Relaxed structures: amorphous SiO2/HfO2 with an oxide layer of 50% Bi and 50% Ce

Each slab has the added oxide between SiO2 below and HfO2 above. Learned potentials melted, quenched and relaxed it. DFT then relaxed only its middle, for up to 12 steps.

A slab (Bi4Ce4Hf24O110Si24), relaxed in r2SCAN:
166
Lattice="10.5 0 0 0 10.5 0 0 0 29" pbc="T T F"
O 3.287 2.171 5.138
O 3.533 9.895 5.082
O 1.272 0.677 5.17
O 3.229 7.18 5.431
O 9.991 2.781 5.524
O 2.45 4.68 5.648
Si 2.821 0.724 5.685
O 5.011 3.895 5.825
O 9.232 0.253 5.874
Si 0.002 1.269 5.931
O 7.404 2.807 5.981
Si 3.462 3.5 6.044
Si 3.416 8.642 6.112
Si 2.376 6.126 6.342
Si 8.826 3.444 6.452
O 0.836 6.633 6.504
O 8.62 5.064 6.551
Si 6.089 3.212 6.829
O 1.993 8.897 6.908
O 4.726 8.61 7.045
O 7.237 9.408 6.999
O 6.768 6.92 7.245
Si 8.752 9.887 7.173
O 3.221 0.674 7.291
O 9.786 8.64 7.346
Si 0.744 7.982 7.435
O 0.48 1.343 7.491
O 3.233 3.182 7.644
O 5.498 1.942 7.651
Si 7.53 5.58 7.667
Si 6.188 8.374 7.663
O 6.457 4.384 7.88
O 3.021 6.167 7.857
O 9.069 2.975 7.994
Si 3.953 1.817 8.193
O 8.807 0.345 8.492
Si 9.789 1.639 8.551
O 1.091 7.609 8.988
O 8.346 5.766 9.051
Si 2.637 6.968 9.267
O 6.351 8.558 9.268
O 3.598 8.283 9.495
O 3.78 1.601 9.746
O 10.251 1.617 10.078
Si 8.412 5.453 10.636
O 2.386 6.316 10.709
O 9.613 4.409 11.008
Si 4.003 8.779 11.008
O 6.951 4.799 11.064
Si 4.523 1.349 11.162
Ce 7.218 8.888 11.206
O 4.822 10.234 11.152
O 8.091 0.345 11.255
O 5.863 2.268 11.259
O 8.7 6.932 11.307
Si 9.641 0.831 11.411
Ce 0.649 7.838 11.595
O 10.388 9.887 11.648
O 4.308 4.286 11.694
O 5.016 7.71 11.686
O 1.537 3.629 11.904
Si 5.913 3.802 11.854
O 2.662 8.784 11.9
Si 10.414 3.64 12.242
O 3.498 1.872 12.312
O 9.92 2.065 12.466
Si 3.048 3.447 12.467
Ce 3.521 6.649 13.175
O 1.283 6.956 13.257
O 7.01 8.549 13.282
O 6.362 3.868 13.405
O 10.054 4.466 13.568
O 3.162 4.123 13.93
Bi 7.234 5.851 14.018
O 8.464 10.447 14.286
O 5.181 5.903 14.496
Si 7.131 9.588 14.549
O 5.739 10.484 14.605
O 3.746 8.031 14.724
Bi 10.128 0.203 15.613
Bi 9.802 3.609 15.622
Ce 4.696 4 15.624
Si 5.312 0.979 15.811
O 3.88 1.76 15.797
O 1.061 2.258 15.838
O 6.328 2.283 15.795
O 7.617 5.297 15.932
O 7.284 8.703 15.877
Si 3.058 7.652 16.135
O 2.825 6.036 16.209
Bi 10.23 7.322 16.187
O 1.738 8.664 16.181
O 8.932 1.582 16.556
O 0.231 5.233 16.669
O 5.743 0.334 17.249
O 9.595 9.316 17.261
Hf 2.213 1.95 17.435
O 3.33 3.749 17.569
O 5.842 4.023 17.576
O 3.67 7.978 17.614
Hf 7.28 2.032 17.667
O 8.742 7.035 17.802
O 6.165 7.175 17.826
O 3.275 0.232 17.876
O 8.442 3.745 17.94
Hf 7.399 8.855 17.895
Hf 1.843 5.23 18.044
O 1.004 7.241 18.009
Hf 7.259 5.494 18.095
O 0.826 0.56 18.174
Hf 1.946 9.215 18.313
O 0.975 3.331 18.395
O 7.837 0.269 18.482
Hf 9.677 0.074 19.314
Hf 4.727 0.346 19.279
O 5.895 2.075 19.291
Hf 4.64 3.772 19.306
Hf 4.76 7.332 19.304
Hf 9.819 3.824 19.428
O 5.824 9.111 19.355
Hf 10.008 7.23 19.471
O 5.825 5.472 19.629
O 3.287 5.571 19.563
O 3.361 2.066 19.75
O 0.563 5.466 19.659
O 9.043 1.987 19.844
O 8.535 5.511 19.827
O 8.539 8.788 19.792
O 0.545 9.01 19.752
O 3.302 8.982 19.846
O 4.484 0.245 21.463
O 9.736 0.235 21.477
O 4.485 3.743 21.463
O 9.737 3.737 21.48
O 4.486 7.244 21.459
O 9.737 7.239 21.48
O 1.957 0.239 21.658
O 7.209 0.249 21.67
O 1.959 3.743 21.661
O 7.211 3.745 21.668
O 1.957 7.242 21.657
O 7.213 7.247 21.669
Hf 3.076 1.992 21.944
Hf 3.075 5.494 21.944
Hf 3.075 8.992 21.942
Hf 8.328 1.995 21.964
Hf 8.328 5.495 21.964
Hf 8.327 8.998 21.962
Hf 5.737 7.247 23.048
Hf 0.495 0.238 23.057
Hf 5.736 0.247 23.052
Hf 0.497 3.739 23.059
Hf 5.737 3.746 23.051
Hf 0.495 7.24 23.059
O 4.446 1.999 23.42
O 9.705 1.989 23.433
O 4.445 5.499 23.418
O 9.7 5.488 23.437
O 4.445 8.997 23.416
O 9.7 8.995 23.436
O 1.647 1.989 23.476
O 6.888 1.998 23.486
O 1.643 5.493 23.476
O 6.885 5.497 23.481
O 1.644 8.987 23.476
O 6.885 8.998 23.482

A slab (Bi4Ce4Hf24O110Si24), relaxed in r2SCAN:
166
Lattice="10.5 0 0 0 10.5 0 0 0 30" pbc="T T F"
O 6.418 1.572 5.489
O 6.151 4.342 5.515
O 4.098 6.416 5.49
O 1.29 6.825 5.534
O 9.166 7.465 5.634
O 8.534 3.008 5.662
O 7.341 9.453 5.796
O 0.769 2.7 6.061
Si 6.956 3.012 6.058
O 10.021 4.987 6.124
Si 5.498 5.743 6.122
O 6.619 6.899 6.066
O 4.811 10.078 6.054
Si 6.309 0.128 6.248
Si 2.75 7.057 6.229
Si 10.364 6.546 6.264
Si 7.791 7.989 6.349
O 2.642 0.963 6.519
Si 9.867 3.431 6.469
O 2.774 8.665 6.46
Si 3.431 10.082 6.883
Si 2.055 2.389 7.017
O 3.116 3.634 7.037
O 5.06 5.32 7.629
O 2.64 6.227 7.623
O 6.863 2.955 7.691
O 6.517 0.387 7.833
O 10.346 6.828 7.875
O 9.66 3.035 8.044
Si 3.524 4.917 7.982
O 8.091 8.083 7.956
O 3.594 10.123 8.489
O 1.585 2.335 8.575
Si 6.589 1.735 8.719
Si 9.029 7.041 8.796
O 8.13 5.674 8.969
Si 0.263 3.085 9.227
O 5.148 2.088 9.388
O 3.567 4.364 9.501
O 0.48 4.63 9.662
O 7.754 1.485 9.783
O 6.135 4.289 10.085
O 6.15 6.954 10.088
Si 3.738 9.95 10.094
Si 4.763 3.478 10.151
Si 7.043 5.597 10.206
O 9.767 7.157 10.252
O 10.162 2.304 10.51
O 5.162 9.29 10.545
O 2.572 8.937 10.559
Si 0.357 5.913 10.667
O 1.85 6.5 10.713
O 3.552 0.779 10.988
Si 8.791 1.59 10.992
Si 5.567 7.898 11.275
Si 2.567 7.665 11.547
O 9.16 0.169 11.651
O 4.35 3.161 11.692
O 7.606 5.524 11.711
O 4.143 7.186 11.812
O 10.359 5.55 12.127
Si 4.182 1.6 12.239
O 8.042 2.456 12.181
O 5.725 1.099 12.555
O 6.49 7.886 12.583
O 1.91 7.984 12.974
Ce 8.717 6.79 13.117
Si 7.043 1.741 13.276
Si 9.325 10.378 13.274
O 3.283 1.507 13.528
O 9.348 8.802 13.52
Bi 10.238 3.551 13.729
O 0.138 0.666 13.798
Ce 5.246 5.645 13.81
O 7.899 0.503 13.906
O 6.484 2.902 14.269
O 3.02 5.653 14.287
O 9.657 5.424 14.557
O 7.052 5.947 14.582
Hf 2.684 7.676 14.788
O 4.722 7.431 14.911
O 1.469 3.223 15.009
Bi 5.479 9.52 15.044
Bi 1.867 0.949 15.078
O 9.045 2.727 15.214
O 3.291 9.548 15.241
O 4.564 3.956 15.554
Si 5.796 2.91 15.779
Bi 2.487 4.688 16.121
O 5.431 1.38 16.166
O 1.741 6.993 16.348
O 9.372 7.38 16.488
Ce 8.452 5.595 16.561
O 6.72 3.713 16.876
O 0.329 0.777 17.038
O 6.146 9.225 16.983
Hf 9.422 2.185 17.078
O 10.223 4.141 17.194
O 7.779 1.33 17.786
O 6.686 6.324 17.775
Hf 6.001 0.613 18.119
Ce 0.318 7.71 18.134
Hf 5.789 4.477 18.621
O 4.359 9.571 18.628
O 4.988 2.464 18.728
O 4.414 6.029 18.671
O 9.46 5.963 18.695
O 9.544 9.414 18.658
Hf 5.745 7.945 18.773
O 10.309 2.388 18.995
Hf 0.42 0.461 19.163
Hf 0.36 4.326 19.172
O 1.519 6.198 19.302
O 1.595 9.161 19.258
O 6.76 9.818 19.45
O 2.297 3.875 19.667
O 7.214 4.474 19.833
O 2.235 1.022 19.891
O 7.108 7.52 20.202
Hf 3.634 2.435 20.305
Hf 3.225 5.841 20.265
Hf 3.286 9.657 20.254
Hf 8.407 5.958 20.418
Hf 8.474 9.297 20.368
O 4.214 7.739 20.607
O 4.568 4.293 20.725
O 9.764 0.372 20.785
O 4.571 0.69 20.841
O 9.874 4.495 20.838
O 9.668 7.681 20.799
O 3.297 2.461 22.449
O 3.297 5.963 22.449
O 3.297 9.461 22.448
O 8.547 2.461 22.452
O 8.547 5.962 22.451
O 8.547 9.459 22.451
O 5.826 2.46 22.647
O 0.575 5.958 22.649
O 5.826 5.959 22.646
O 0.575 9.458 22.648
O 5.825 9.46 22.645
O 0.574 2.458 22.651
Hf 4.714 0.711 22.933
Hf 9.964 0.706 22.936
Hf 4.714 4.211 22.932
Hf 9.963 4.207 22.937
Hf 4.713 7.71 22.931
Hf 9.962 7.707 22.936
Hf 2.05 2.458 24.036
Hf 7.299 2.459 24.036
Hf 2.05 5.957 24.036
Hf 7.3 5.959 24.036
Hf 2.051 9.456 24.035
Hf 7.298 9.459 24.035
O 3.347 0.709 24.405
O 8.596 0.708 24.409
O 3.345 4.21 24.404
O 8.595 4.211 24.41
O 3.347 7.71 24.407
O 8.596 7.71 24.411
O 0.905 0.706 24.461
O 6.154 0.71 24.458
O 0.905 4.208 24.464
O 6.154 4.211 24.46
O 0.906 7.707 24.461
O 6.155 7.71 24.458

A slab (Bi4Ce4Hf24O110Si24), relaxed in r2SCAN:
166
Lattice="10.5 0 0 0 10.5 0 0 0 30" pbc="T T F"
O 2.559 4.74 5.403
O 4.433 6.752 5.417
O 5.259 4.156 5.473
O 10.474 4.151 5.74
O 2.59 8.597 5.85
Si 4.066 5.213 5.851
O 5.133 9.379 5.913
O 5.955 1.586 5.958
O 10.284 9.016 6.128
O 7.864 3.404 6.151
Si 6.244 3.152 6.337
Si 4.122 8.143 6.256
Si 1.242 4.993 6.355
O 0.971 6.608 6.386
O 7.634 10.082 6.414
Si 6.064 0.06 6.571
Si 1.165 8.214 6.557
Si 9.262 3.897 6.815
Si 8.955 9.348 7.053
O 3.843 5.244 7.45
O 9.126 5.378 7.457
O 8.441 7.936 7.627
O 5.896 3.523 7.883
O 1.379 4.453 7.906
O 4.256 7.725 7.854
O 9.848 2.943 8.03
O 5.434 0.229 8.071
O 1.408 8.662 8.09
O 6.817 6.023 8.231
Si 8.358 6.497 8.307
O 9.446 10.3 8.267
Si 3.867 6.323 8.644
Si 6.134 4.733 8.944
Si 0.545 3.571 9.004
Si 6.195 0.132 9.502
O 4.826 5.466 9.636
O 2.67 6.857 9.572
Si 1.532 8.011 9.619
O 7.226 9.338 9.576
Si 8.528 10.375 9.599
O 7.498 1.173 9.654
O 8.699 6.687 9.823
O 1.365 2.544 9.948
O 10.451 4.64 10.031
O 7.112 4.376 10.19
O 0.455 7.182 10.531
O 1.626 9.334 10.565
O 5.195 0.138 10.725
Si 9.878 5.989 10.662
O 9.502 10.143 10.823
O 3.314 1.675 11.493
Si 1.775 2.121 11.485
Si 0.442 9.909 11.527
Si 7.601 4.717 11.746
O 0.869 0.879 11.983
O 9.059 5.529 11.959
Si 4.433 0.65 12.076
O 7.914 3.25 12.286
O 6.541 5.647 12.519
O 1.502 3.232 12.637
Bi 6.022 7.68 12.686
O 0.087 8.99 12.809
O 5.436 1.517 13.048
O 7.825 8.872 12.956
O 3.974 9.907 12.969
Bi 7.521 1.604 13.383
Si 9.237 8.796 13.716
Si 1.252 3.018 14.245
O 9.369 7.379 14.464
O 10.157 3.163 14.597
O 5.643 7.477 14.697
O 1.738 1.53 14.762
O 7.037 3.022 14.888
O 9.368 9.992 14.861
O 2.16 4.119 15.033
Bi 4.488 0.129 15.215
O 6.604 0.153 15.561
Bi 0.811 0.022 15.905
Si 9.38 6.828 15.983
Si 5.899 3.145 16.065
O 5.308 4.643 16.101
O 0.033 5.689 16.128
O 4.595 2.154 16.216
O 8.015 5.919 16.198
Ce 9.084 3.79 16.319
Hf 5.808 6.554 16.428
O 9.906 1.184 16.895
Ce 2.104 5.13 16.868
O 9.828 8.058 16.949
Ce 8.06 10.054 16.889
O 3.793 6.956 16.955
O 6.936 8.203 17.143
O 3.55 10.046 17.212
O 6.918 2.83 17.3
O 0.517 3.523 17.387
Hf 3.311 8.415 18.303
Ce 3.723 2.015 18.552
O 5.948 6.045 18.588
O 1.387 9.197 18.563
O 1.618 6.594 18.691
O 1.668 1.294 18.831
O 8.757 3.652 18.774
O 2.666 4.138 18.811
O 5.582 0.855 18.869
O 8.676 9.057 18.893
O 8.604 1.132 18.958
Hf 10.386 2.326 18.974
O 8.827 6.467 18.986
Hf 10.42 7.833 19.089
O 5.201 8.574 19.071
Hf 7.067 7.711 19.216
Hf 7.01 2.49 19.34
O 5.111 3.397 19.463
O 0.241 3.928 20.287
Hf 1.809 5.3 20.305
O 3.279 9.168 20.338
Hf 8.931 5.035 20.369
Hf 5.471 5.184 20.354
Hf 1.659 10.363 20.362
Hf 5.195 10.126 20.453
Hf 8.701 10.327 20.515
O 3.557 1.158 20.748
O 7.189 3.984 20.699
O 7.005 9.154 20.73
O 10.475 9.16 20.661
O 10.47 1.227 20.827
O 3.634 6.058 20.807
O 0.115 6.465 20.827
O 7.038 6.473 20.905
O 7.042 1.193 20.961
O 1.81 0.014 22.534
O 5.308 0.015 22.534
O 8.811 0.015 22.534
O 1.808 5.265 22.532
O 5.309 5.266 22.533
O 8.811 5.265 22.531
O 1.81 2.54 22.726
O 5.309 2.541 22.728
O 8.807 2.541 22.726
O 1.808 7.792 22.724
O 5.309 7.792 22.727
O 8.809 7.791 22.726
Hf 0.058 1.425 23.016
Hf 3.559 1.425 23.017
Hf 7.058 1.426 23.017
Hf 0.058 6.676 23.014
Hf 3.558 6.677 23.015
Hf 7.058 6.677 23.015
Hf 1.81 4.011 24.115
Hf 5.309 4.012 24.116
Hf 8.809 4.012 24.115
Hf 1.809 9.261 24.116
Hf 5.31 9.262 24.117
Hf 8.81 9.261 24.117
O 0.06 0.056 24.491
O 3.559 0.055 24.492
O 7.059 0.054 24.491
O 0.058 2.864 24.538
O 3.559 2.865 24.541
O 7.058 2.864 24.544
O 0.058 5.306 24.489
O 3.558 5.306 24.489
O 7.061 5.305 24.488
O 0.059 8.114 24.54
O 3.558 8.114 24.541
O 7.059 8.113 24.543

A slab (Bi4Ce4Hf24O110Si24), relaxed in r2SCAN:
166
Lattice="10.5 0 0 0 10.5 0 0 0 29" pbc="T T F"
O 8.712 0.802 5.087
O 0.924 1.578 5.202
O 3.072 6.178 5.243
O 3.571 0.845 5.254
O 9.361 3.34 5.329
O 2.744 3.464 5.343
O 8.337 8.736 5.528
O 6.132 10.405 5.485
Si 9.87 1.815 5.667
O 0.664 5.128 5.65
O 8.807 6.131 5.738
O 4.128 8.732 5.713
Si 2.43 1.911 5.771
Si 7.721 10.218 5.83
Si 2.249 4.91 5.891
Si 4.583 10.281 6.012
Si 9.651 4.77 6.073
Si 3.612 7.319 6.299
Si 8.448 7.494 6.569
O 4.711 6.505 7.177
O 9.931 1.533 7.27
O 7.008 7.413 7.263
O 2.352 7.602 7.309
O 2.51 1.845 7.398
O 7.852 10.403 7.443
O 2.392 4.998 7.516
O 4.439 0.126 7.615
O 9.295 4.494 7.645
O 9.434 7.773 7.847
O 7.606 2.42 7.939
O 6.715 4.896 8.027
Si 6.062 6.389 8.038
Si 8.604 1.15 8.124
Si 2.115 6.365 8.348
Si 3.667 1.329 8.417
Si 7.96 3.932 8.398
O 4.771 2.489 8.793
O 0.742 6.641 9.102
Si 10.076 7.732 9.304
O 5.885 6.972 9.528
O 8.742 0.717 9.64
O 3.164 6.162 9.566
O 3.054 0.685 9.761
O 10.496 9.226 9.804
O 7.424 3.653 9.943
Si 5.809 3.085 10.034
O 4.268 8.925 10.36
O 4.987 4.39 10.516
O 9.143 7.156 10.498
Si 9.789 10.429 10.639
Si 3.797 5.426 10.834
Si 5.301 7.761 10.819
Si 3.47 10.194 10.975
O 0.212 1.184 11.085
O 6.036 2.076 11.276
O 2.77 4.581 11.741
O 4.478 6.633 11.697
O 0.645 6.06 11.837
O 6.47 8.334 11.753
O 2.162 9.727 11.808
Si 9.62 6.596 11.946
O 8.977 10.171 12.022
O 4.356 0.403 12.09
O 8.74 5.265 12.239
Si 1.394 4.815 12.564
Si 5.535 1.333 12.666
Ce 9.592 1.952 12.704
O 0.538 3.455 12.656
O 6.694 0.421 13.332
O 9.423 7.544 13.257
Si 1.852 9.821 13.396
Ce 7.402 8.852 13.568
O 0.616 0.355 13.703
O 4.98 2.409 13.738
O 7.411 3.767 13.77
Bi 5.451 4.497 13.757
Si 8.181 5.201 13.77
O 1.511 8.276 13.871
O 1.725 5.298 14.068
O 7.071 6.328 14.069
O 3.103 10.167 14.396
O 9.424 5.147 14.842
O 9.271 2.108 14.878
Ce 0.573 6.904 15.153
O 5.661 8.458 15.307
Bi 10.199 0.171 15.724
O 8.137 9.253 15.727
Ce 3.607 8.691 15.847
O 5.374 4.585 15.938
O 2.834 6.663 15.883
Bi 3.037 4.51 15.982
Hf 9.742 3.588 16.19
O 1.173 8.871 16.414
O 0.72 2.003 16.592
O 0.861 4.897 16.589
O 7.967 3.862 17.04
Bi 5.965 1.842 17.085
Hf 6.796 8.517 17.052
O 7.863 6.777 17.32
Hf 6.495 5.282 17.571
O 5.477 10.174 17.637
O 3.927 2.042 17.728
O 5.347 7.038 17.741
O 10.418 7.012 17.904
O 3.26 5.041 18.049
O 3.204 8.737 18.091
O 10.203 10.429 18.091
O 10.058 3.516 18.282
Hf 1.136 8.726 18.431
O 6.003 3.492 18.547
Hf 0.911 1.771 18.576
Hf 1.117 5.226 18.603
O 7.681 1.478 18.789
O 7.752 8.81 18.925
O 2.065 0.188 19.105
Hf 4.074 10.432 19.23
O 1.956 3.332 19.276
O 1.984 6.947 19.31
Hf 3.984 7.015 19.325
Hf 8.886 6.964 19.267
Hf 4.031 3.432 19.394
Hf 8.369 3.37 19.366
O 7.662 5.285 19.383
Hf 8.794 10.425 19.526
O 4.816 1.634 20.045
O 9.961 1.699 20.014
O 4.811 5.271 19.987
O 10.186 5.408 19.997
O 4.839 8.731 20.018
O 10.143 8.694 19.973
O 3.622 3.465 21.611
O 8.877 3.483 21.611
O 3.627 6.954 21.617
O 8.88 6.982 21.609
O 3.621 10.477 21.62
O 8.874 10.471 21.619
O 0.899 3.476 21.813
O 6.151 3.474 21.799
O 0.906 6.977 21.809
O 6.152 6.97 21.8
O 0.9 10.473 21.825
O 6.146 10.475 21.814
Hf 5.03 1.725 22.101
Hf 10.287 1.726 22.103
Hf 5.031 5.22 22.095
Hf 10.287 5.228 22.096
Hf 5.038 8.719 22.098
Hf 10.287 8.723 22.108
Hf 2.371 3.472 23.2
Hf 7.615 3.478 23.191
Hf 2.37 6.968 23.202
Hf 7.62 6.973 23.191
Hf 2.372 10.472 23.209
Hf 7.618 10.475 23.199
O 1.22 1.726 23.633
O 3.661 1.725 23.577
O 6.468 1.731 23.624
O 8.907 1.732 23.565
O 1.217 5.226 23.629
O 3.66 5.211 23.571
O 6.466 5.224 23.62
O 8.907 5.232 23.562
O 1.222 8.718 23.639
O 3.662 8.715 23.565
O 6.471 8.721 23.623
O 8.91 8.724 23.575

A slab (Bi4Ce4Hf24O110Si24), relaxed in r2SCAN:
166
Lattice="10.5 0 0 0 10.5 0 0 0 30" pbc="T T F"
O 4.519 5.859 5.451
O 6.736 7.377 5.59
O 4.384 8.617 5.553
O 4.951 3.143 5.786
O 8.844 5.83 5.929
O 5.227 0.574 5.988
Si 5.155 7.275 5.974
O 8.979 3.137 6.127
O 2.621 10.382 6.24
O 0.638 4.596 6.385
Si 4.517 4.554 6.442
Si 8.043 7.101 6.525
Si 4.161 9.939 6.46
O 8.569 0.456 6.634
Si 9.541 4.578 6.644
O 9.036 8.365 6.587
O 1.422 2.11 6.695
Si 5.426 1.963 6.803
Si 8.461 1.982 7.149
O 3.075 4.313 7.136
Si 1.624 3.633 7.249
Si 1.598 0.597 7.276
O 6.899 2.22 7.368
Si 9.264 9.726 7.424
O 5.689 4.797 7.549
O 0.322 10.137 7.468
O 5.017 7.252 7.601
O 7.51 6.721 8.023
O 4.37 9.854 8.099
O 4.508 1.939 8.157
O 9.303 4.631 8.278
Si 6.006 6.187 8.321
O 9.339 2.092 8.531
O 2.257 0.732 8.754
O 1.1 3.578 8.802
Si 3.866 0.668 8.94
O 8.564 9.489 8.891
Si 10.008 3.449 9.163
O 5.622 6.036 9.855
O 4.584 0.718 10.373
Si 8.486 9.703 10.528
O 6.903 2.297 10.665
O 9.606 3.317 10.699
O 3 5.586 10.691
O 6.984 10.183 10.89
Si 4.492 6.074 11.018
Bi 0.701 8.08 11.035
Si 6.022 0.994 11.144
O 9.001 8.238 11.094
O 9.583 0.208 11.242
Si 8.069 3.207 11.413
O 7.74 4.787 11.411
O 4.407 7.63 11.524
O 0.276 6.232 11.758
Bi 1.666 4.417 12.014
O 5.127 5.218 12.266
Ce 8.273 6.428 12.624
O 5.516 1.179 12.657
O 0.804 9.413 12.737
Si 10.239 0.213 12.789
O 8.297 2.502 12.826
O 6.644 7.775 12.948
Si 5.041 7.955 12.998
O 0.357 1.595 13.328
O 4.414 9.389 13.374
O 3.043 4.472 13.641
Si 4.673 0.429 13.842
O 0.224 4.582 13.754
Si 4.426 5.275 13.757
O 9.124 10.268 13.889
O 4.383 6.892 14.06
O 7.947 4.778 14.178
O 3.283 1.109 14.278
O 1.721 6.744 14.315
O 9.593 6.947 14.357
Ce 9.368 2.893 14.632
Si 0.383 5.942 14.642
O 5.414 4.652 14.886
Bi 1.91 8.762 14.986
O 5.657 0.379 15.118
Si 6.918 5.031 15.424
Si 9.063 10.402 15.531
O 8.234 1.28 15.85
O 7.21 6.506 15.956
O 0.109 0.134 16.123
O 8.387 9.078 16.108
Ce 2.16 1.694 16.16
O 0.431 3.027 16.179
O 0.014 5.544 16.19
O 0.48 8.15 16.353
Ce 5.886 1.908 16.514
O 7.295 3.859 16.492
Hf 9.059 7.152 16.5
O 3.915 2.908 16.71
O 2.751 10.183 16.863
Hf 0.361 4.388 17.957
Hf 0.456 9.431 18.049
O 5.364 0.448 18.126
O 2.21 5.357 18.109
O 8.875 5.695 18.061
O 1.892 2.851 18.346
O 5.548 5.411 18.331
O 9.342 8.103 18.335
O 2.139 8.132 18.42
O 5.796 2.943 18.488
O 9.175 3.192 18.535
O 5.349 8.286 18.488
Hf 3.846 4.255 18.566
Bi 7.326 9.493 18.567
Hf 7.38 4.338 18.716
O 9.54 0.22 18.785
Hf 3.691 9.508 18.755
O 1.692 0.05 19.16
O 0.299 5.532 19.763
Hf 2.031 6.771 19.875
Hf 5.512 6.826 19.895
Hf 9.17 6.823 19.944
Hf 5.583 1.571 19.983
Hf 2.154 1.722 20.027
Hf 9.045 1.751 19.953
O 7.276 0.519 20.091
O 3.787 5.663 20.098
O 3.905 0.447 20.196
O 7.352 5.715 20.157
O 3.841 3.002 20.277
O 7.383 8.185 20.326
O 7.358 3.012 20.419
O 0.341 8.068 20.426
O 3.762 8.184 20.427
O 0.349 2.541 20.511
O 2.094 1.744 22.087
O 5.586 1.742 22.088
O 9.081 1.741 22.089
O 2.09 7 22.062
O 5.583 6.995 22.067
O 9.082 6.997 22.063
O 2.09 4.27 22.272
O 5.586 4.268 22.283
O 9.086 4.267 22.278
O 2.092 9.527 22.261
O 5.595 9.525 22.264
O 9.09 9.525 22.261
Hf 0.341 8.41 22.541
Hf 3.842 8.408 22.542
Hf 7.341 8.407 22.545
Hf 0.339 3.156 22.57
Hf 3.837 3.152 22.575
Hf 7.335 3.154 22.576
Hf 2.093 0.486 23.665
Hf 5.593 0.486 23.668
Hf 9.091 0.486 23.666
Hf 2.089 5.748 23.651
Hf 5.586 5.748 23.658
Hf 9.088 5.748 23.653
O 0.34 1.781 24.04
O 3.839 1.78 24.049
O 0.337 7.04 24.012
O 3.835 7.04 24.02
O 7.335 7.04 24.021
O 7.335 1.782 24.05
O 0.34 4.6 24.087
O 3.834 4.598 24.095
O 7.338 4.601 24.093
O 0.342 9.838 24.079
O 3.844 9.836 24.079
O 7.345 9.837 24.084
